Relaxed structures from a DFT study of RuCp2 adsorbed on a free monolayer of WS2

They can include metastable forms and reference structures, such as a clean host or a free molecule. Learned potentials proposed many of the starting structures, and made any amorphous part.

A slab (C10H10RuS32W16), relaxed in r2SCAN+rVV10 with the first atom held:
69
Lattice="12.6823 0 0 -6.3411 10.9832 0 0 0 24" pbc="T T F"
S 1.585 0.915 5
S 4.757 0.914 5.008
S 7.924 0.914 5.009
S 11.095 0.914 5.006
S -0.001 3.663 5.007
S 3.17 3.663 5.008
S 6.34 3.661 5.01
S 9.511 3.661 5.009
S -1.585 6.407 5.01
S 1.584 6.407 5.011
S 4.754 6.406 5.01
S 7.926 6.406 5.009
S -3.17 9.151 5.007
S 0 9.152 5.011
S 3.169 9.152 5.011
S 6.339 9.151 5.006
W 0 1.829 6.566
W 3.169 1.829 6.566
W 6.34 1.83 6.572
W 9.511 1.83 6.569
W -1.586 4.576 6.571
W 1.584 4.575 6.572
W 4.755 4.575 6.572
W 7.926 4.576 6.572
W -3.171 7.322 6.571
W -0.001 7.322 6.574
W 3.17 7.322 6.574
W 6.34 7.322 6.57
W -4.757 10.068 6.566
W -1.586 10.068 6.572
W 1.584 10.068 6.573
W 4.756 10.068 6.57
S 1.584 0.915 8.121
S 4.751 0.916 8.134
S 7.926 0.916 8.134
S 11.097 0.917 8.13
S 0 3.657 8.133
S 3.169 3.657 8.134
S 6.34 3.66 8.134
S 9.512 3.659 8.133
S -1.587 6.406 8.135
S 1.585 6.405 8.136
S 4.756 6.406 8.134
S 7.925 6.407 8.134
S -3.174 9.155 8.133
S -0.002 9.153 8.135
S 3.172 9.153 8.135
S 6.343 9.152 8.131
H 5.641 10.56 11.057
C 0.212 0.141 11.175
C 0.316 1.565 11.244
H -0.504 2.264 11.184
H -4.555 9.53 11.254
C -4.812 10.579 11.281
C 2.448 0.683 11.415
C 1.698 1.9 11.392
H 3.52 0.6 11.507
H 2.105 2.897 11.463
Ru 1.062 0.701 13.098
H 5.282 10.401 14.642
C -0.049 1.408 14.831
H -0.871 2.104 14.78
C 6.193 10.968 14.759
H -4.913 9.38 14.855
C -5.172 10.427 14.872
C 2.083 0.532 15.014
C 1.33 1.746 14.989
H 3.153 0.452 15.125
H 1.732 2.744 15.078

A slab (C10H10RuS32W16), relaxed in r2SCAN+rVV10 with the first atom held:
69
Lattice="12.6823 0 0 -6.3411 10.9832 0 0 0 24" pbc="T T F"
S 1.585 0.915 5
S 4.754 0.915 5
S 7.924 0.915 4.997
S 11.097 0.915 4.997
S -0.001 3.661 4.997
S 3.168 3.66 4.998
S 6.34 3.661 4.995
S 9.51 3.662 4.994
S -1.588 6.409 4.998
S 1.581 6.407 4.996
S 4.754 6.408 4.994
S 7.925 6.408 4.997
S -3.172 9.153 5
S -0.003 9.153 4.999
S 3.168 9.155 4.996
S 6.34 9.154 4.998
W -0.002 1.831 6.561
W 3.169 1.831 6.562
W 6.339 1.832 6.559
W 9.51 1.831 6.557
W -1.586 4.577 6.557
W 1.583 4.577 6.56
W 4.754 4.576 6.557
W 7.924 4.577 6.558
W -3.174 7.322 6.561
W -0.002 7.323 6.561
W 3.167 7.323 6.556
W 6.339 7.323 6.558
W -4.758 10.068 6.563
W -1.587 10.068 6.563
W 1.583 10.068 6.56
W 4.754 10.068 6.56
S 1.583 0.916 8.124
S 4.755 0.917 8.124
S 7.925 0.917 8.122
S 11.094 0.916 8.123
S -0.002 3.662 8.122
S 3.169 3.663 8.122
S 6.34 3.663 8.121
S 9.512 3.661 8.115
S -1.588 6.406 8.123
S 1.584 6.408 8.122
S 4.751 6.409 8.114
S 7.922 6.406 8.124
S -3.173 9.152 8.125
S -0.001 9.153 8.124
S 3.169 9.152 8.122
S 6.338 9.152 8.123
H 4.812 4.665 10.518
H 8.023 2.863 10.605
H 9.294 5.25 10.711
H 6.083 7.045 10.736
C 5.086 5.161 11.437
C 8.283 3.408 11.499
C 8.953 4.67 11.555
C 5.758 6.417 11.552
Ru 6.984 4.866 12.473
C 8.023 2.986 12.838
C 4.832 4.673 12.755
C 9.107 5.026 12.93
C 5.918 6.705 12.942
H 4.334 3.748 13.002
H 7.534 2.07 13.129
H -3.103 5.921 13.303
H 6.384 7.585 13.358
C 8.533 3.986 13.722
C 5.345 5.628 13.685
H 8.495 3.957 14.8
H 5.303 5.551 14.761
